Relaxed surfaces of Tl (P63/mmc)

Miller indices refer to the conventional cell with roughly a = 3.4 Å, c = 5.4 Å. A slab's termination, or an adsorbate's site, needn't be the most stable one. Unless it was free, the lattice is the bulk crystal's, which may come from another functional.

A (10-10) slab (Tl10), relaxed in r2SCAN+rVV10:
10
Lattice="3.4872 0 0 0 5.5134 0 0 0 27.4866" pbc="T T F"
Tl 1.744 4.135 7.364
Tl 0 1.378 8.158
Tl 0 4.135 10.316
Tl 1.744 1.378 11.176
Tl 1.744 4.135 13.304
Tl 0 1.378 14.183
Tl 0 4.135 16.31
Tl 1.744 1.378 17.171
Tl 1.744 4.135 19.329
Tl 0 1.378 20.122

A (10-11) slab (Tl12), relaxed in r2SCAN+rVV10:
12
Lattice="3.4872 0 0 1.7436 6.2863 0 0 0 28.0847" pbc="T T F"
Tl 3.432 2.62 7.214
Tl 1.708 5.568 7.57
Tl 1.694 1.216 9.874
Tl 3.457 4.111 10.248
Tl 1.716 6.009 12.489
Tl 1.747 2.651 12.945
Tl 3.484 4.602 15.14
Tl 3.515 1.243 15.596
Tl 1.773 3.142 17.836
Tl 3.537 6.036 18.211
Tl 3.523 1.684 20.514
Tl 1.799 4.633 20.871

A (21-32) slab (Tl30), relaxed in r2SCAN+rVV10:
30
Lattice="6.5236 0 0 -2.7956 8.4394 0 0 0 29.5161" pbc="T T F"
Tl -0.035 2.357 7.52
Tl -0.597 8.227 7.663
Tl 2.617 7.585 8.319
Tl -1.524 5.159 8.54
Tl 1.779 4.426 9.228
Tl 3.934 1.976 9.584
Tl 0.784 1.081 10.481
Tl 0.293 7.11 10.789
Tl 3.572 6.344 11.455
Tl -0.609 3.89 11.646
Tl 2.61 3.181 12.465
Tl 4.938 0.74 12.746
Tl -1.097 8.433 13.609
Tl 1.191 5.933 13.882
Tl 4.45 5.221 14.583
Tl 0.211 2.807 14.933
Tl 3.47 2.094 15.634
Tl 2.962 8.034 15.907
Tl -0.278 7.287 16.77
Tl 2.05 4.847 17.051
Tl -1.254 4.138 17.87
Tl 1.089 1.683 18.061
Tl 4.367 0.918 18.727
Tl 3.876 6.946 19.035
Tl 0.726 6.051 19.933
Tl 2.881 3.602 20.288
Tl -0.339 2.869 20.976
Tl 2.044 0.443 21.197
Tl 2.462 8.24 21.853
Tl -1.828 5.671 21.997

A (10-16) slab (Tl30), relaxed in r2SCAN+rVV10:
30
Lattice="3.4872 0 0 0 18.9401 0 0 0 27.0005" pbc="T T F"
Tl 1.744 18.304 7.367
Tl 1.744 7.762 7.602
Tl 0 4.915 8.294
Tl 0 15.488 8.339
Tl 1.744 2.119 9.049
Tl 1.744 12.607 9.099
Tl 0 9.704 9.684
Tl 0 18.224 10.273
Tl 1.744 6.71 10.713
Tl 1.744 15.315 11.287
Tl 0 3.81 11.505
Tl 0 12.42 11.993
Tl 1.744 1.058 12.489
Tl 1.744 9.511 12.581
Tl 0 6.57 13.532
Tl 0 17.184 13.468
Tl 1.744 14.244 14.42
Tl 1.744 3.757 14.512
Tl 0 11.335 15.008
Tl 0 1.005 15.495
Tl 1.744 8.44 15.714
Tl 1.744 17.045 16.288
Tl 0 5.531 16.728
Tl 0 14.051 17.316
Tl 1.744 11.147 17.902
Tl 1.744 2.695 17.952
Tl 0 8.267 18.661
Tl 0 18.84 18.707
Tl 1.744 15.993 19.398
Tl 1.744 5.451 19.634

A (21-32) slab (Tl30), relaxed in r2SCAN+rVV10 with the first 12 atoms held:
30
Lattice="6.5236 0 0 -2.7956 8.4394 0 0 0 29.8676" pbc="T T F"
Tl 4.427 5.249 12.122
Tl 0.233 2.779 12.473
Tl 3.495 2.058 13.176
Tl 3.029 8.028 13.528
Tl -0.232 7.307 14.231
Tl 2.097 4.837 14.582
Tl -1.164 4.117 15.285
Tl 1.165 1.647 15.637
Tl 4.427 0.926 16.34
Tl 3.961 6.895 16.692
Tl 0.7 6.175 17.395
Tl 3.029 3.705 17.746
Tl 3.97 1.452 7.416
Tl 0.669 1.112 8.002
Tl 0.094 6.926 8.365
Tl 3.337 6.346 8.851
Tl -0.757 3.886 9.278
Tl 2.514 3.172 9.919
Tl 4.84 0.65 10.503
Tl -1.191 8.414 11.067
Tl 1.175 5.903 11.453
Tl -0.242 3.051 18.414
Tl 2.124 0.54 18.8
Tl 2.616 8.303 19.364
Tl -1.581 5.781 19.948
Tl 1.69 5.068 20.589
Tl 4.12 2.608 21.017
Tl 0.839 2.027 21.503
Tl 0.264 7.842 21.866
Tl 3.486 7.502 22.451

A (21-33) slab (Tl30), relaxed in r2SCAN+rVV10 with the first 10 atoms held:
30
Lattice="6.5236 0 0 -0.932 9.179 0 0 0 28.1366" pbc="T T F"
Tl 5.358 6.506 12.048
Tl 2.096 5.512 12.21
Tl 5.358 0.544 13.018
Tl 1.164 8.729 13.179
Tl 4.426 3.761 13.987
Tl 1.164 2.768 14.149
Tl 3.494 6.979 14.957
Tl 0.232 5.985 15.119
Tl 3.494 1.017 15.927
Tl 0.232 0.024 16.088
Tl 1.605 8.803 7.449
Tl 4.86 7.719 7.674
Tl 1.606 2.784 8.16
Tl 4.945 1.824 8.353
Tl 0.797 5.907 9.013
Tl 3.994 4.986 9.222
Tl 0.677 0.124 10.231
Tl 2.97 8.225 10.413
Tl -0.209 3.317 11.117
Tl 3.06 2.318 11.224
Tl 2.531 4.211 16.912
Tl 5.799 3.213 17.02
Tl 1.688 7.483 17.724
Tl 4.914 6.406 17.906
Tl 1.597 1.544 18.914
Tl 4.794 0.623 19.124
Tl 0.645 4.706 19.784
Tl 3.984 3.745 19.977
Tl -0.201 7.99 20.463
Tl 3.053 6.905 20.687

A (10-12) slab (Tl16), relaxed in r2SCAN+rVV10:
16
Lattice="3.4872 0 0 0 8.1779 0 0 0 29.3307" pbc="T T F"
Tl 1.744 0.268 7.425
Tl 1.744 3.555 7.907
Tl 0 6.116 9.088
Tl 0 1.426 10.072
Tl 1.744 4.023 11.307
Tl 1.744 7.257 11.826
Tl 0 1.689 13.332
Tl 0 5.034 14.062
Tl 1.744 7.603 15.269
Tl 1.744 2.771 15.999
Tl 0 5.381 17.505
Tl 0 0.437 18.024
Tl 1.744 3.033 19.259
Tl 1.744 6.522 20.243
Tl 0 0.905 21.424
Tl 0 4.192 21.906

A (21-34) slab (Tl30), relaxed in r2SCAN+rVV10:
30
Lattice="8.1779 0 0 3.717 8.0761 0 0 0 27.0009" pbc="T T F"
Tl 5.371 6.681 7.612
Tl 4.22 0.8 7.729
Tl 7.593 1.075 8.226
Tl 1.988 3.282 8.348
Tl 5.401 3.654 8.907
Tl 8.118 5.79 9.16
Tl 3.052 6.221 9.863
Tl 2.054 0.45 10.364
Tl 5.386 0.681 10.838
Tl 7.998 2.91 11.047
Tl 3.192 3.333 11.56
Tl 5.82 5.449 11.794
Tl 9.061 5.806 12.514
Tl 11.694 7.913 12.808
Tl 3.154 0.237 13.437
Tl 5.767 2.432 13.564
Tl 9.122 2.832 14.192
Tl 3.577 4.939 14.487
Tl 6.818 5.296 15.207
Tl 9.446 7.411 15.441
Tl 4.639 7.835 15.954
Tl 3.535 1.988 16.162
Tl 6.866 2.219 16.636
Tl 9.585 4.524 17.138
Tl 4.519 4.955 17.841
Tl 7.236 7.091 18.094
Tl 10.65 7.463 18.653
Tl 1.327 1.594 18.775
Tl 4.701 1.869 19.272
Tl 7.266 4.064 19.389

A (11-22) slab (Tl22), relaxed in r2SCAN+rVV10:
22
Lattice="6.0399 0 0 0 6.5236 0 0 0 29.1357" pbc="T T F"
Tl 2.019 1.161 7.301
Tl 1.001 4.423 7.301
Tl 4.985 0.298 8.541
Tl 4.075 3.56 8.541
Tl 1.002 2.58 10.175
Tl 2.018 5.841 10.175
Tl 4.036 1.674 11.558
Tl 5.024 4.936 11.558
Tl 1.027 0.712 13.093
Tl 1.993 3.974 13.093
Tl 4.977 3.028 14.568
Tl 4.083 6.29 14.568
Tl 1.993 2.083 16.043
Tl 1.027 5.345 16.043
Tl 5.024 1.121 17.578
Tl 4.036 4.383 17.578
Tl 2.018 0.215 18.961
Tl 1.002 3.477 18.961
Tl 4.075 2.497 20.595
Tl 4.985 5.759 20.595
Tl 1.001 1.634 21.835
Tl 2.019 4.896 21.835

A (21-31) slab (Tl28), relaxed in r2SCAN+rVV10:
28
Lattice="6.5236 0 0 1.8635 7.9628 0 0 0 29.1169" pbc="T T F"
Tl 3.022 1.794 7.503
Tl 4.701 4.716 7.524
Tl 1.367 4.465 8.426
Tl 2.77 7.429 8.375
Tl 5.736 2.113 9.464
Tl 6.035 7.095 9.465
Tl 3.795 4.757 10.744
Tl 2.333 1.74 10.763
Tl 6.996 4.409 11.693
Tl 1.961 7.424 11.738
Tl 4.882 2.128 12.906
Tl 5.209 7.059 12.85
Tl 1.563 1.779 14.014
Tl 3.023 4.807 14.044
Tl 6.296 4.465 15.073
Tl 7.756 7.493 15.103
Tl 4.436 7.143 16.211
Tl 4.11 2.212 16.267
Tl 0.834 1.847 17.378
Tl 2.323 4.862 17.424
Tl 5.524 4.515 18.373
Tl 6.985 7.531 18.354
Tl 3.284 2.176 19.651
Tl 3.583 7.158 19.653
Tl 6.549 1.842 20.742
Tl 1.428 4.806 20.691
Tl 4.618 4.555 21.593
Tl 6.297 7.477 21.613

A (20-23) slab (Tl28), relaxed in r2SCAN+rVV10:
28
Lattice="3.4872 0 0 1.7436 14.2714 0 0 0 29.7615" pbc="T T F"
Tl 1.719 3.999 7.436
Tl 1.719 0.665 7.484
Tl 3.485 6.771 8.234
Tl 3.448 10.039 8.493
Tl 1.721 12.759 9.375
Tl 3.465 2.156 9.911
Tl 1.76 4.894 10.661
Tl 1.72 8.189 10.895
Tl 3.492 10.99 11.839
Tl 1.715 0.03 11.949
Tl 3.489 2.828 13.08
Tl 3.489 6.189 13.237
Tl 1.749 8.983 14.157
Tl 1.736 12.373 14.456
Tl 1.752 0.832 15.306
Tl 1.738 4.222 15.604
Tl 3.485 7.016 16.525
Tl 3.485 10.377 16.681
Tl 1.772 13.175 17.813
Tl 3.482 2.215 17.922
Tl 1.767 5.016 18.867
Tl 1.727 8.311 19.101
Tl 3.51 11.049 19.85
Tl 1.766 0.447 20.386
Tl 3.527 3.166 21.268
Tl 3.489 6.434 21.527
Tl 1.769 9.206 22.325
Tl 1.768 12.541 22.277

A (30-32) slab (Tl30), relaxed in r2SCAN+rVV10 with the first 10 atoms held:
30
Lattice="3.4872 0 0 0 17.6085 0 0 0 27.6382" pbc="T T F"
Tl 1.744 2.158 11.928
Tl 0 5.092 11.928
Tl 0 13.551 12.874
Tl 1.744 16.486 12.874
Tl 1.744 7.337 13.819
Tl 0 10.271 13.819
Tl 0 1.122 14.765
Tl 1.744 4.057 14.765
Tl 1.744 12.515 15.71
Tl 0 15.45 15.71
Tl 0 15.598 7.296
Tl 1.744 0.947 7.496
Tl 0 12.388 8.113
Tl 1.744 9.483 8.216
Tl 1.744 6.216 8.989
Tl 0 3.323 9.079
Tl 1.744 14.549 10.095
Tl 0 17.484 10.165
Tl 0 8.367 11.016
Tl 1.744 11.31 11.02
Tl 0 6.298 16.618
Tl 1.744 9.241 16.622
Tl 1.744 0.124 17.473
Tl 0 3.058 17.544
Tl 0 11.392 18.649
Tl 1.744 14.285 18.559
Tl 0 8.125 19.422
Tl 1.744 5.22 19.526
Tl 0 16.661 20.142
Tl 1.744 2.01 20.342

A (21-34) slab (Tl30), relaxed in r2SCAN+rVV10:
30
Lattice="8.1779 0 0 3.717 8.0761 0 0 0 27.2939" pbc="T T F"
Tl 1.984 0.585 7.598
Tl 5.312 0.722 8.044
Tl 7.839 2.965 8.169
Tl 3.19 3.458 8.726
Tl 5.769 5.522 8.801
Tl 9.054 5.814 9.418
Tl 11.67 7.913 9.894
Tl 3.189 0.278 10.637
Tl 5.756 2.534 10.804
Tl 9.158 2.777 11.275
Tl 3.574 5.004 11.632
Tl 6.884 5.363 12.12
Tl 9.504 7.441 12.477
Tl 4.671 7.864 13.135
Tl 3.54 1.972 13.412
Tl 6.867 2.27 13.882
Tl 9.453 4.455 14.159
Tl 4.62 4.878 14.817
Tl 7.241 6.956 15.173
Tl 10.55 7.315 15.662
Tl 1.249 1.466 16.019
Tl 4.651 1.709 16.49
Tl 7.218 3.965 16.657
Tl 2.454 4.406 17.4
Tl 5.07 6.505 17.876
Tl 8.355 6.797 18.493
Tl 7.217 0.785 18.567
Tl 2.568 1.278 19.125
Tl 5.095 3.521 19.25
Tl 8.423 3.658 19.696

A (10-15) slab (Tl30), relaxed in r2SCAN+rVV10:
30
Lattice="3.4872 0 0 1.7436 16.0749 0 0 0 29.0737" pbc="T T F"
Tl 1.741 15.39 7.414
Tl 1.723 7.014 7.54
Tl 3.489 12.624 8.3
Tl 3.473 4.247 8.465
Tl 1.749 9.854 9.13
Tl 1.736 1.475 9.267
Tl 3.474 7.058 10.462
Tl 1.74 14.597 10.593
Tl 1.733 4.211 11.403
Tl 3.487 11.744 11.539
Tl 3.482 1.349 12.234
Tl 1.739 9 12.504
Tl 3.482 14.627 13.466
Tl 3.495 6.135 13.642
Tl 1.738 11.869 14.475
Tl 1.749 3.259 14.599
Tl 3.48 8.994 15.432
Tl 3.492 0.502 15.608
Tl 1.748 6.129 16.57
Tl 3.492 13.779 16.839
Tl 3.487 3.384 17.535
Tl 1.754 10.917 17.671
Tl 1.747 0.532 18.481
Tl 3.5 8.071 18.612
Tl 1.751 13.654 19.806
Tl 1.739 5.275 19.944
Tl 3.501 10.881 20.608
Tl 3.485 2.504 20.774
Tl 1.764 8.115 21.533
Tl 3.49 15.814 21.66

A (11-24) slab (Tl30), relaxed in r2SCAN+rVV10:
30
Lattice="6.0399 0 0 0 8.8904 0 0 0 30.6193" pbc="T T F"
Tl 0.768 1.147 7.675
Tl 1.865 4.246 8.326
Tl 3.829 8.758 8.377
Tl 0.918 7.194 9.27
Tl 4.815 3.063 9.358
Tl 4.018 6.011 10.376
Tl 2.042 1.655 10.648
Tl 5.126 0.263 11.437
Tl 0.988 4.651 11.598
Tl 2.026 7.715 12.519
Tl 4.037 3.323 12.69
Tl 0.973 1.883 13.746
Tl 5.012 6.372 13.661
Tl 4.025 0.477 14.695
Tl 1.989 4.986 14.816
Tl 1.031 8.006 15.803
Tl 5.035 3.625 15.925
Tl 2.046 2.219 16.873
Tl 4.048 6.621 16.958
Tl 5.023 0.779 17.929
Tl 0.994 5.277 18.1
Tl 2.032 8.342 19.021
Tl 3.934 3.839 19.183
Tl 0.978 2.447 19.971
Tl 5.042 6.981 20.244
Tl 4.245 1.039 21.261
Tl 2.102 5.799 21.349
Tl 5.231 4.234 22.243
Tl 1.155 8.746 22.294
Tl 2.252 2.955 22.944

A (20-21) slab (Tl22), relaxed in r2SCAN+rVV10:
22
Lattice="3.4872 0 0 1.7436 11.4329 0 0 0 29.2063" pbc="T T F"
Tl 1.671 0.972 7.457
Tl 1.674 9.435 7.524
Tl 1.666 6.325 8.487
Tl 3.411 3.471 8.84
Tl 3.441 0.103 10.238
Tl 3.415 8.651 10.405
Tl 3.451 5.488 11.5
Tl 1.682 2.586 11.747
Tl 3.478 10.889 13.098
Tl 1.702 7.913 13.239
Tl 1.762 4.756 14.442
Tl 3.469 1.891 14.764
Tl 1.786 10.166 15.968
Tl 3.496 7.19 16.109
Tl 3.548 4.061 17.459
Tl 1.78 1.159 17.706
Tl 3.56 9.429 18.801
Tl 1.789 6.544 18.969
Tl 1.82 3.176 20.367
Tl 0.077 0.321 20.72
Tl 3.559 5.674 21.749
Tl 1.814 8.644 21.682

A (10-16) slab (Tl30), relaxed in r2SCAN+rVV10:
30
Lattice="3.4872 0 0 0 18.9401 0 0 0 27.2935" pbc="T T F"
Tl 0 18.006 7.295
Tl 1.744 6.755 7.988
Tl 1.744 15.252 8.29
Tl 0 3.843 8.674
Tl 0 12.426 9.06
Tl 1.744 1.025 9.407
Tl 1.744 9.55 9.676
Tl 0 17.113 10.53
Tl 0 6.566 10.827
Tl 1.744 14.187 11.469
Tl 1.744 3.689 11.631
Tl 0 11.268 12.198
Tl 0 0.891 12.419
Tl 1.744 8.439 12.969
Tl 1.744 16.959 13.361
Tl 0 5.512 13.932
Tl 0 14.032 14.325
Tl 1.744 2.64 14.875
Tl 1.744 11.203 15.096
Tl 0 18.781 15.663
Tl 0 8.283 15.825
Tl 1.744 15.905 16.467
Tl 1.744 5.357 16.763
Tl 0 12.92 17.617
Tl 0 2.506 17.887
Tl 1.744 10.045 18.234
Tl 1.744 18.628 18.62
Tl 0 7.219 19.003
Tl 0 15.716 19.305
Tl 1.744 4.465 19.999

A (11-25) slab (Tl30), relaxed in r2SCAN+rVV10:
30
Lattice="6.0399 0 0 3.02 10.315 0 0 0 28.8452" pbc="T T F"
Tl 0.961 0.638 7.555
Tl 6.984 9.643 8.258
Tl 1.913 3.644 8.662
Tl 4.014 8.08 9.167
Tl 4.867 2.314 9.454
Tl 6.999 6.635 9.811
Tl 1.981 0.765 10.701
Tl 4.024 5.193 10.817
Tl 8.08 9.613 11.414
Tl 7 3.722 11.848
Tl 5.061 8.084 12.423
Tl 4.071 2.204 12.765
Tl 2.005 6.652 13.178
Tl 1.018 0.728 13.826
Tl 4.977 5.144 14.168
Tl 7.103 9.591 14.677
Tl 2.002 3.691 15.019
Tl 4.035 8.083 15.667
Tl 4.989 2.216 16.08
Tl 7.019 6.651 16.422
Tl 2.06 0.698 16.997
Tl 4 5.122 17.432
Tl 8.056 9.542 18.028
Tl 7.079 3.654 18.145
Tl 5.081 8.1 19.034
Tl 4.193 2.106 19.391
Tl 2.026 6.654 19.678
Tl 1.107 0.776 20.183
Tl 5.096 5.091 20.587
Tl 2.059 3.781 21.29

A (11-23) slab (Tl26), relaxed in r2SCAN+rVV10:
26
Lattice="6.0399 0 0 3.02 7.5999 0 0 0 30.2112" pbc="T T F"
Tl 0.919 1.992 7.514
Tl 7.872 5.188 7.922
Tl 3.936 0.71 8.368
Tl 4.776 3.944 8.962
Tl 4.049 7.046 9.67
Tl 1.995 2.76 10.511
Tl 6.982 5.916 11.024
Tl 5.049 1.49 11.483
Tl 4.035 4.676 12.275
Tl 1.984 0.258 12.893
Tl 7.005 3.433 13.558
Tl 8.026 6.636 14.135
Tl 4.061 2.19 14.734
Tl 4.999 5.409 15.477
Tl 1.034 0.963 16.076
Tl 2.055 4.165 16.653
Tl 7.076 7.341 17.318
Tl 5.025 2.923 17.936
Tl 4.011 6.108 18.728
Tl 2.078 1.683 19.188
Tl 7.065 4.839 19.7
Tl 5.011 0.552 20.541
Tl 4.284 3.655 21.249
Tl 5.124 6.888 21.843
Tl 1.188 2.41 22.289
Tl 8.141 5.607 22.697

A (30-31) slab (Tl30), relaxed in r2SCAN+rVV10 with the first 12 atoms held:
30
Lattice="3.4872 0 0 1.7436 16.8136 0 0 0 28.7592" pbc="T T F"
Tl 1.744 3.164 11.656
Tl 3.487 11.48 12.151
Tl 1.744 8.587 12.647
Tl 1.744 0.09 13.142
Tl 1.744 14.011 13.637
Tl 1.744 5.514 14.132
Tl 3.487 2.621 14.627
Tl 1.744 10.938 15.122
Tl 3.487 8.045 15.617
Tl 1.744 16.361 16.113
Tl 3.487 13.469 16.608
Tl 3.487 4.972 17.103
Tl 1.737 1.214 7.402
Tl 1.741 15.106 7.824
Tl 1.736 6.628 8.353
Tl 3.479 3.741 8.702
Tl 1.722 12.027 9.102
Tl 3.473 9.207 9.638
Tl 3.483 0.597 10.283
Tl 3.476 14.504 10.729
Tl 3.494 6.059 11.245
Tl 1.737 2.076 17.515
Tl 3.498 10.445 18.03
Tl 1.748 7.538 18.476
Tl 3.501 15.742 19.121
Tl 1.765 12.922 19.657
Tl 1.752 4.394 20.057
Tl 3.494 1.507 20.406
Tl 1.746 9.843 20.935
Tl 3.494 6.921 21.357

A (10-15) slab (Tl30), relaxed in r2SCAN+rVV10:
30
Lattice="3.4872 0 0 1.7436 16.0749 0 0 0 29.7643" pbc="T T F"
Tl 3.49 15.57 7.451
Tl 1.739 12.752 8.235
Tl 3.468 5.12 8.253
Tl 1.723 2.336 9.028
Tl 3.468 9.999 9.194
Tl 1.728 7.233 10.15
Tl 1.741 15.58 10.314
Tl 3.488 12.758 11.211
Tl 3.488 4.229 11.419
Tl 1.734 9.909 12.195
Tl 1.75 1.459 12.373
Tl 3.475 7.049 13.142
Tl 1.747 14.656 13.446
Tl 1.736 4.307 14.331
Tl 3.492 11.784 14.451
Tl 3.483 1.454 15.313
Tl 1.751 8.931 15.433
Tl 3.484 14.656 16.319
Tl 3.499 6.188 16.622
Tl 1.737 11.779 17.391
Tl 1.753 3.328 17.569
Tl 3.486 9.008 18.345
Tl 3.486 0.479 18.554
Tl 3.489 13.733 19.45
Tl 1.759 6.004 19.615
Tl 3.506 3.239 20.57
Tl 1.764 10.902 20.736
Tl 1.748 0.485 21.529
Tl 3.506 8.118 21.512
Tl 1.741 13.742 22.313

A (0001) slab (Tl6), relaxed in r2SCAN+rVV10:
6
Lattice="3.4872 0 0 -1.7436 3.02 0 0 0 28.1835" pbc="T T F"
Tl 1.744 1.007 7.255
Tl 0 2.013 10.003
Tl 1.744 1.007 12.718
Tl 0 2.013 15.465
Tl 1.744 1.007 18.181
Tl 0 2.013 20.928

A (11-24) slab (Tl30), relaxed in r2SCAN+rVV10:
30
Lattice="6.0399 0 0 0 8.8904 0 0 0 29.538" pbc="T T F"
Tl 1.972 1.002 7.39
Tl 4.068 5.447 7.39
Tl 1.018 4.08 8.239
Tl 5.022 8.525 8.239
Tl 4.143 2.66 9.298
Tl 1.897 7.105 9.298
Tl 1.011 1.309 10.534
Tl 5.029 5.755 10.534
Tl 2.048 4.351 11.472
Tl 3.992 8.796 11.472
Tl 5.006 2.959 12.595
Tl 1.034 7.404 12.595
Tl 1.978 1.56 13.706
Tl 4.062 6.005 13.706
Tl 4.992 0.171 14.769
Tl 1.048 4.616 14.769
Tl 4.062 3.226 15.832
Tl 1.978 7.671 15.832
Tl 1.034 1.828 16.943
Tl 5.006 6.273 16.943
Tl 3.992 0.435 18.066
Tl 2.048 4.881 18.066
Tl 5.029 3.477 19.004
Tl 1.011 7.922 19.004
Tl 1.897 2.127 20.24
Tl 4.143 6.572 20.24
Tl 5.022 0.706 21.299
Tl 1.018 5.151 21.299
Tl 4.068 3.785 22.148
Tl 1.972 8.23 22.148

A (31-41) slab (Tl30), relaxed in r2SCAN+rVV10:
30
Lattice="6.5236 0 0 -0.0005 10.748 0 0 0 26.1313" pbc="T T F"
Tl 2.116 9.731 7.512
Tl 0.543 6.761 7.655
Tl 0.274 1.867 8.036
Tl 5.32 9.546 8.249
Tl 4.839 4.66 8.827
Tl 3.531 1.622 8.914
Tl 3.076 7.454 9.738
Tl 1.618 4.334 9.807
Tl 1.083 10.411 10.619
Tl 6.284 7.302 10.808
Tl 5.77 2.437 11.341
Tl 4.334 10.079 11.479
Tl 3.955 5.226 12.135
Tl 2.564 2.129 12.283
Tl 2.096 8.076 13.027
Tl 0.699 4.935 13.104
Tl 0.231 0.134 13.848
Tl 5.364 7.785 13.996
Tl 4.984 2.932 14.652
Tl 3.549 10.574 14.79
Tl 3.035 5.709 15.323
Tl 1.712 2.599 15.512
Tl 1.177 8.676 16.325
Tl 6.242 5.557 16.393
Tl 5.788 0.641 17.217
Tl 4.48 8.35 17.304
Tl 3.999 3.465 17.882
Tl 2.521 0.396 18.096
Tl 2.252 6.25 18.476
Tl 0.679 3.28 18.619
